Relaxed structures: P21/c Pd7Se2(100) on Fdd2 PtF4(010)

1 cell of Pd7Se2(100) on 2 of PtF4(010), with [010] along [101]; the film is strained by +2.0% and −1.2% in the plane and −0.5% along its normal. The learned potential PET-MAD placed the film on the substrate, for up to three pairs of terminations. DFT then relaxed up to 6 Å on each side of the interface, with the rest of the substrate held and the rest of the film rigid, and the same atoms of each slab alone.

The interface (64 F, 42 Pd, 16 Pt and 12 Se atoms), relaxed in r2SCAN+rVV10:
134
Lattice="5.3833 0 0 -0.3049 9.4936 0 0 0 50.4" pbc="T T F"
F 4.389 0.102 7.113
F 1.545 4.849 7.113
F 1.577 0.105 7.804
F 4.116 4.852 7.804
Pt 5.345 0.374 8.701
Pt 2.501 5.121 8.701
F 2.269 3.351 9.246
F 4.808 8.098 9.246
F 3.581 0.845 9.588
F 0.737 5.592 9.588
F 4.91 3.162 10.236
F 2.066 7.909 10.236
F 0.951 0.809 10.396
F 3.49 5.556 10.396
Pt 2.667 0.053 11.134
Pt 5.206 4.8 11.134
F 1.454 4.2 11.859
F 3.993 8.947 11.859
F 2.901 1.873 11.995
F 0.057 6.619 11.995
F 4.185 4.224 12.715
F 1.341 8.971 12.715
F 0.171 1.864 12.762
F 2.71 6.611 12.762
Pt 3.946 2.399 13.571
Pt 1.102 7.145 13.571
F 3.625 0.72 14.373
F 2.211 3.076 14.384
F 0.781 5.466 14.373
F 4.75 7.823 14.384
F 0.933 0.72 15.167
F 4.902 3.076 15.156
F 3.472 5.466 15.167
F 2.058 7.823 15.156
Pt 1.254 2.399 15.97
Pt 3.794 7.145 15.97
F 2.887 1.89 16.772
F 1.476 4.248 16.782
F 0.042 6.637 16.772
F 4.015 8.995 16.782
F 0.206 1.875 17.555
F 4.156 4.263 17.566
F 2.746 6.622 17.555
F 1.312 9.01 17.566
Pt 5.368 0.025 18.368
Pt 2.524 4.772 18.368
F 3.633 0.702 19.181
F 2.203 3.093 19.171
F 0.789 5.449 19.181
F 4.742 7.84 19.171
F 0.941 0.702 19.954
F 4.894 3.093 19.965
F 3.48 5.449 19.954
F 2.05 7.84 19.965
Pt 2.676 0.025 20.767
Pt 5.216 4.772 20.767
F 2.907 1.861 21.585
F 1.448 4.259 21.57
F 0.058 6.612 21.588
F 3.989 9.012 21.574
F 4.167 4.249 22.338
F 2.734 6.639 22.364
F 1.346 8.984 22.354
F 0.206 1.828 22.504
Pt 3.927 2.425 23.177
Pt 1.103 7.139 23.154
F 2.198 3.134 23.906
F 3.618 0.774 24.035
F 0.705 5.498 23.982
F 4.765 7.757 23.98
F 2.087 7.891 24.714
F 4.867 3.127 24.755
F 3.22 5.422 24.786
Pt 1.219 2.47 25.495
Pt 3.725 7.085 25.546
F 2.869 1.903 26.348
F -0.197 6.254 26.488
F 4.327 8.703 26.503
F 0.219 1.798 27.053
F 2.629 6.729 27.065
Pd 3.965 2.88 27.95
Se 2.157 4.365 28.216
Pd 0.192 7.667 28.215
Se 1.82 9.345 28.347
Pd 4.162 5.322 29.275
Pd 5.363 0.578 29.453
Pd 0.638 3.334 29.73
Pd 3.282 8.056 29.744
Pd 1.465 6.045 29.994
Pd 2.612 1.44 30.067
Se 4.795 6.769 31.18
Se 4.615 2.121 31.256
Pd 2.895 3.986 31.321
Pd 1.031 8.642 31.31
Pd 0.126 4.612 32.3
Pd 3.78 9.338 32.286
Pd 1.264 1.741 32.613
Pd 2.786 6.535 32.623
Pd 3.84 2.422 33.605
Pd 0.171 7.174 33.61
Se 2.153 4.269 33.673
Se 1.757 9.043 33.689
Pd 5.338 0.3 34.797
Pd 4.205 5.027 34.778
Pd 0.718 2.993 35.215
Pd 3.258 7.74 35.208
Pd 2.614 0.953 35.637
Pd 1.481 5.688 35.62
Se 4.663 1.71 36.749
Se 4.757 6.435 36.729
Pd 2.985 3.562 36.813
Pd 0.962 8.3 36.807
Pd 0.158 4.205 37.81
Pd 3.771 8.924 37.806
Pd 1.291 1.417 38.138
Pd 2.755 6.18 38.143
Pd 3.848 2.091 39.086
Pd 0.176 6.825 39.115
Se 2.184 3.976 39.212
Se 1.751 8.757 39.236
Pd 4.154 4.694 40.39
Pd -0.292 9.45 40.353
Pd 0.706 2.627 40.541
Pd 3.262 7.384 40.539
Pd 2.857 0.666 41.132
Pd 1.313 5.369 41.122
Pd 2.611 3.262 42.326
Pd 1.24 7.984 42.253
Pd 0.837 1.104 42.866
Pd 5.247 3.691 42.945
Pd 3.353 5.908 42.861
Pd 3.996 8.543 42.93
Se 3.892 1.475 43.31
Se 0.313 6.064 43.327

The strained slab of P21/c Pd7Se2(100) alone (42 Pd and 12 Se atoms), relaxed in r2SCAN+rVV10:
54
Lattice="5.3833 0 0 -0.3049 9.4936 0 0 0 28.8" pbc="T T F"
Se 2.165 4.817 6.803
Se 2.103 0.138 6.852
Pd 3.639 2.939 7.129
Pd 0.357 7.752 7.2
Pd 5.329 0.743 8.03
Pd 4.244 5.465 7.98
Pd 0.757 3.423 8.259
Pd 3.221 8.174 8.269
Pd 1.564 6.048 8.839
Pd 2.563 1.332 8.922
Se 4.71 2.226 9.883
Se 4.701 6.916 9.861
Pd 2.953 3.943 9.981
Pd 0.998 8.643 9.968
Pd 0.148 4.681 10.948
Pd 3.769 9.392 10.955
Pd 2.783 6.568 11.343
Pd 1.247 1.79 11.353
Pd 3.841 2.463 12.285
Pd 0.173 7.215 12.29
Se 2.155 4.31 12.352
Se 1.759 9.084 12.368
Pd 5.339 0.341 13.476
Pd 4.207 5.068 13.458
Pd 0.72 3.034 13.894
Pd 3.26 7.78 13.887
Pd 2.616 0.994 14.317
Pd 1.483 5.729 14.3
Se 4.665 1.751 15.428
Se 4.758 6.475 15.409
Pd 2.987 3.603 15.493
Pd 0.964 8.341 15.486
Pd 0.16 4.246 16.49
Pd 3.773 8.964 16.485
Pd 1.293 1.458 16.817
Pd 2.757 6.221 16.823
Pd 3.85 2.131 17.765
Pd 0.178 6.866 17.795
Se 2.186 4.016 17.892
Se 1.753 8.798 17.916
Pd -0.29 9.491 19.032
Pd 4.155 4.735 19.069
Pd 0.708 2.667 19.221
Pd 3.264 7.425 19.219
Pd 2.859 0.707 19.812
Pd 1.315 5.41 19.801
Pd 1.241 8.025 20.933
Pd 2.613 3.303 21.006
Pd 0.838 1.145 21.546
Pd 3.355 5.948 21.541
Pd 5.249 3.732 21.625
Pd 3.998 8.584 21.61
Se 3.894 1.516 21.99
Se 0.315 6.104 22.006

The interface (64 F, 42 Pd, 16 Pt and 12 Se atoms), relaxed in r2SCAN+rVV10:
134
Lattice="5.3833 0 0 -0.3049 9.4936 0 0 0 50.4" pbc="T T F"
F 4.389 0.102 7.075
F 1.545 4.849 7.075
F 1.577 0.105 7.766
F 4.116 4.852 7.766
Pt 5.345 0.374 8.663
Pt 2.501 5.121 8.663
F 2.269 3.351 9.208
F 4.808 8.098 9.208
F 3.581 0.845 9.55
F 0.737 5.592 9.55
F 4.91 3.162 10.198
F 2.066 7.909 10.198
F 0.951 0.809 10.358
F 3.49 5.556 10.358
Pt 2.667 0.053 11.096
Pt 5.206 4.8 11.096
F 1.454 4.2 11.822
F 3.993 8.947 11.822
F 2.901 1.873 11.957
F 0.057 6.619 11.957
F 0.171 1.864 12.724
F 4.185 4.224 12.677
F 2.71 6.611 12.724
F 1.341 8.971 12.677
Pt 3.946 2.399 13.533
Pt 1.102 7.145 13.533
F 3.625 0.72 14.335
F 2.211 3.076 14.346
F 0.781 5.466 14.335
F 4.75 7.823 14.346
F 0.933 0.72 15.129
F 4.902 3.076 15.119
F 3.472 5.466 15.129
F 2.058 7.823 15.119
Pt 1.254 2.399 15.932
Pt 3.794 7.145 15.932
F 2.887 1.89 16.734
F 1.476 4.248 16.745
F 0.042 6.637 16.734
F 4.015 8.995 16.745
F 0.206 1.875 17.517
F 4.156 4.263 17.528
F 2.746 6.622 17.517
F 1.312 9.01 17.528
Pt 5.368 0.025 18.331
Pt 2.524 4.772 18.331
F 3.633 0.702 19.143
F 2.203 3.093 19.133
F 0.789 5.449 19.143
F 4.742 7.84 19.133
F 0.941 0.702 19.916
F 4.894 3.093 19.927
F 3.48 5.449 19.916
F 2.05 7.84 19.927
Pt 2.676 0.025 20.729
Pt 5.216 4.772 20.729
F 1.46 4.248 21.507
F 0.035 6.627 21.485
F 3.985 9.003 21.531
F 2.917 1.849 21.632
F 0.217 1.869 22.3
F 4.181 4.21 22.314
F 1.324 9.005 22.301
F 2.699 6.59 22.438
Pt 1.019 7.169 23.088
Pt 4.022 2.374 23.179
F 0.709 5.472 23.847
F 4.669 7.864 23.822
F 3.74 0.731 24.048
F 2.385 3.068 24.155
F 1.056 0.582 24.558
F 5.076 2.997 24.75
F 1.927 7.82 24.692
Pt 3.65 7.075 25.342
Pt 1.333 2.145 25.592
F -0.072 6.396 26.02
F 2.857 1.388 26.523
F 1.568 3.755 26.738
F 2.639 6.269 26.811
F 0.304 1.231 26.956
Pd 3.445 8.999 27.298
Pd 0.207 5.506 27.945
Pd 2.917 4.777 28.586
Pd 1.372 0.015 28.666
Se 4.654 3.154 28.742
Se 4.858 7.75 28.675
Pd 2.665 2.268 29.821
Pd 1.536 7.037 29.904
Pd 3.331 9.031 30.126
Pd 0.784 4.255 30.287
Pd 4.226 6.225 30.52
Pd -0.008 1.558 30.551
Se 2.1 0.758 31.659
Pd 3.896 3.676 31.829
Se 2.215 5.541 31.757
Pd 0.13 8.445 31.809
Pd 2.77 7.811 32.749
Pd 1.311 2.967 32.792
Pd 4.086 1.097 33.111
Pd 0.166 5.859 33.106
Pd 1.275 0.462 34.107
Pd 2.99 5.214 34.102
Se 4.676 3.366 34.17
Se 4.768 8.086 34.185
Pd 2.624 2.608 35.275
Pd 1.492 7.336 35.294
Pd 0.728 4.643 35.712
Pd 3.266 9.39 35.705
Pd -0.035 1.948 36.117
Pd 4.215 6.683 36.134
Se 2.073 1.201 37.226
Se 2.166 5.926 37.246
Pd 3.844 4.074 37.31
Pd 0.179 8.829 37.304
Pd 1.288 3.43 38.307
Pd 2.754 8.206 38.303
Pd 4.111 1.497 38.575
Pd 0.132 6.234 38.595
Pd 1.282 0.814 39.572
Pd 2.953 5.553 39.573
Se 4.637 3.707 39.719
Se 4.798 8.395 39.724
Pd 1.467 7.65 40.849
Pd 2.637 2.905 40.873
Pd 3.554 0.251 41.044
Pd 0.756 5.005 41.131
Pd -0.014 2.239 41.551
Pd 4.162 6.939 41.594
Pd -0.008 9.202 42.636
Pd 4.033 4.404 42.721
Se 2.077 1.324 42.879
Se 2.211 6.036 42.932
Pd 2.579 8.459 43.341
Pd 1.449 3.667 43.408

The strained slab of P21/c Pd7Se2(100) alone (42 Pd and 12 Se atoms), relaxed in r2SCAN+rVV10:
54
Lattice="5.3833 0 0 -0.3049 9.4936 0 0 0 28.8" pbc="T T F"
Pd -0.168 5.398 6.666
Pd 4.016 0.616 6.791
Se 4.361 3.018 7.137
Pd 2.594 4.671 7.328
Se 4.609 7.71 7.253
Pd 0.953 9.366 7.464
Pd 2.457 2.14 8.525
Pd 1.283 6.813 8.55
Pd 0.473 4.016 8.897
Pd 3.096 8.776 9.04
Pd 4.001 6.11 9.223
Pd 5.174 1.369 9.287
Se 1.863 0.618 10.391
Se 1.964 5.267 10.377
Pd 3.696 3.507 10.527
Pd -0.012 8.226 10.524
Pd 1.106 2.801 11.48
Pd 2.559 7.502 11.496
Pd 3.879 0.876 11.81
Pd -0.041 5.638 11.805
Pd 1.068 0.241 12.806
Pd 2.783 4.993 12.801
Se 4.469 3.145 12.869
Se 4.561 7.865 12.885
Pd 2.417 2.387 13.974
Pd 1.285 7.115 13.993
Pd 0.521 4.421 14.411
Pd 3.059 9.168 14.404
Pd 5.141 1.727 14.816
Pd 4.008 6.461 14.833
Se 1.866 0.98 15.925
Se 1.959 5.705 15.945
Pd 3.637 3.852 16.009
Pd -0.028 8.608 16.003
Pd 1.081 3.209 17.006
Pd 2.547 7.984 17.002
Pd 3.904 1.276 17.274
Pd -0.075 6.012 17.294
Pd 1.075 0.593 18.271
Pd 2.746 5.332 18.272
Se 4.43 3.486 18.418
Se 4.591 8.174 18.423
Pd 1.26 7.429 19.548
Pd 2.429 2.684 19.572
Pd 3.347 0.03 19.743
Pd 0.549 4.784 19.831
Pd 5.162 2.018 20.25
Pd 3.954 6.718 20.293
Pd -0.215 8.98 21.335
Pd 3.826 4.183 21.42
Se 1.87 1.103 21.578
Se 2.004 5.815 21.631
Pd 2.372 8.238 22.04
Pd 1.242 3.446 22.107

The interface (64 F, 42 Pd, 16 Pt and 12 Se atoms), relaxed in r2SCAN+rVV10:
134
Lattice="5.3833 0 0 -0.3049 9.4936 0 0 0 50.4" pbc="T T F"
F 4.389 0.102 7.048
F 1.545 4.849 7.048
F 1.577 0.105 7.739
F 4.116 4.852 7.739
Pt 5.345 0.374 8.636
Pt 2.501 5.121 8.636
F 2.269 3.351 9.181
F 4.808 8.098 9.181
F 3.581 0.845 9.523
F 0.737 5.592 9.523
F 4.91 3.162 10.171
F 2.066 7.909 10.171
F 0.951 0.809 10.33
F 3.49 5.556 10.33
Pt 2.667 0.053 11.069
Pt 5.206 4.8 11.069
F 1.454 4.2 11.794
F 3.993 8.947 11.794
F 2.901 1.873 11.93
F 0.057 6.619 11.93
F 0.171 1.864 12.697
F 4.185 4.224 12.65
F 2.71 6.611 12.697
F 1.341 8.971 12.65
Pt 3.946 2.399 13.506
Pt 1.102 7.145 13.506
F 3.625 0.72 14.308
F 2.211 3.076 14.319
F 0.781 5.466 14.308
F 4.75 7.823 14.319
F 0.933 0.72 15.102
F 4.902 3.076 15.091
F 3.472 5.466 15.102
F 2.058 7.823 15.091
Pt 1.254 2.399 15.905
Pt 3.794 7.145 15.905
F 2.887 1.89 16.707
F 1.476 4.248 16.717
F 0.042 6.637 16.707
F 4.015 8.995 16.717
F 0.206 1.875 17.49
F 4.156 4.263 17.501
F 2.746 6.622 17.49
F 1.312 9.01 17.501
Pt 5.368 0.025 18.303
Pt 2.524 4.772 18.303
F 3.633 0.702 19.116
F 2.203 3.093 19.106
F 0.789 5.449 19.116
F 4.742 7.84 19.106
F 0.941 0.702 19.889
F 4.894 3.093 19.899
F 3.48 5.449 19.889
F 2.05 7.84 19.899
Pt 2.676 0.025 20.702
Pt 5.216 4.772 20.702
F 1.447 4.254 21.505
F 0.065 6.616 21.501
F 3.982 9.011 21.522
F 2.882 1.859 21.552
F 4.172 4.241 22.278
F 2.765 6.61 22.279
F 1.344 8.983 22.282
F 0.152 1.826 22.466
Pt 1.134 7.128 23.056
Pt 3.886 2.433 23.159
F 0.796 5.481 23.895
F 4.819 7.799 23.883
F 3.543 0.803 24.04
F 2.172 3.157 23.951
F 3.458 5.324 24.637
F 2.12 7.803 24.622
F 4.832 3.115 24.74
Pt 3.802 7.021 25.401
Pt 1.174 2.499 25.541
F 4.136 8.768 26.248
F -0.042 6.333 26.354
F 2.79 1.961 26.463
F 2.715 6.396 26.862
F 0.118 1.723 27.028
Pd 0.784 4.693 27.845
Pd 3.909 2.964 28.134
Pd 4.535 8.984 28.327
Pd 1.493 7.468 28.447
Se 2.684 0.137 29.103
Pd 1.184 2.039 29.123
Se 2.746 4.698 29.189
Pd 4.407 6.432 29.312
Pd 5.008 4.011 30.409
Pd 4.23 1.315 30.628
Pd 0.538 8.91 30.577
Pd 1.374 6.058 30.829
Pd 3.2 8.127 31.113
Pd 2.367 3.324 31.17
Se 0.277 2.519 32.272
Se -0.132 7.335 32.31
Pd 2.115 0.814 32.435
Pd 3.673 5.481 32.367
Pd 4.815 0.116 33.359
Pd 0.897 4.891 33.354
Pd 3.682 2.904 33.686
Pd 1.914 7.635 33.691
Se 2.809 0.411 34.75
Pd 1.123 2.259 34.682
Pd 4.486 7 34.687
Se 2.9 5.131 34.766
Pd 5.008 4.381 35.874
Pd 0.452 9.147 35.855
Pd 4.244 1.687 36.292
Pd 1.399 6.434 36.285
Pd 2.348 3.727 36.714
Pd 3.176 8.486 36.697
Se 0.299 2.97 37.826
Se -0.1 7.739 37.806
Pd 1.977 1.118 37.89
Pd 3.695 5.874 37.884
Pd 4.786 0.438 38.837
Pd 0.892 5.218 38.842
Pd 3.632 3.268 39.189
Pd 1.958 7.99 39.184
Pd 1.041 2.575 40.185
Pd 4.571 7.278 40.187
Se 2.853 0.874 40.292
Se 2.843 5.561 40.31
Pd 0.459 9.421 41.221
Pd 5.016 4.652 41.308
Pd 4.271 2.038 41.938
Pd 1.375 6.784 41.914
Pd 3.195 8.878 42.125
Pd 2.346 4.103 42.187
Pd 3.915 6.398 42.986
Pd 1.728 1.58 43.053
Se -0.035 8.305 43.327
Se 0.273 3.489 43.376

The strained slab of P21/c Pd7Se2(100) alone (42 Pd and 12 Se atoms), relaxed in r2SCAN+rVV10:
54
Lattice="5.3833 0 0 -0.3049 9.4936 0 0 0 28.8" pbc="T T F"
Se 1.982 0.17 6.726
Se 3.895 4.788 6.724
Pd 3.411 2.449 7.239
Pd 1.584 4.656 7.311
Pd 2.172 7.293 7.256
Pd 3.993 9.374 7.315
Pd 0.799 1.981 7.784
Pd 4.769 6.715 7.829
Pd 4.882 4.1 8.956
Pd 0.688 8.887 8.953
Pd 4.27 1.361 9.615
Pd 1.409 6.109 9.607
Pd 2.342 3.416 9.74
Pd 3.237 8.17 9.773
Se 0.362 2.723 10.92
Se -0.096 7.5 10.895
Pd 1.979 0.79 11.034
Pd 3.753 5.529 10.991
Pd 4.834 0.121 11.989
Pd 0.917 4.896 11.984
Pd 3.701 2.909 12.316
Pd 1.933 7.64 12.322
Pd 1.142 2.264 13.312
Pd 4.505 7.005 13.318
Se 2.828 0.416 13.38
Se 2.919 5.136 13.396
Pd 5.027 4.386 14.504
Pd 0.471 9.152 14.486
Pd 4.263 1.692 14.922
Pd 1.418 6.44 14.915
Pd 2.367 3.732 15.345
Pd 3.195 8.492 15.327
Se -0.081 7.745 16.437
Pd 1.996 1.124 16.52
Se 0.318 2.976 16.456
Pd 3.714 5.879 16.514
Pd 4.806 0.443 17.467
Pd 0.911 5.224 17.473
Pd 3.651 3.274 17.819
Pd 1.977 7.995 17.814
Pd 1.06 2.58 18.815
Pd 4.59 7.283 18.818
Se 2.872 0.879 18.922
Se 2.862 5.566 18.94
Pd 5.035 4.657 19.939
Pd 0.478 9.426 19.851
Pd 1.394 6.79 20.545
Pd 4.29 2.044 20.569
Pd 2.365 4.109 20.817
Pd 3.214 8.883 20.755
Pd 3.934 6.403 21.616
Pd 1.747 1.585 21.683
Se 0.292 3.495 22.006
Se -0.016 8.31 21.957
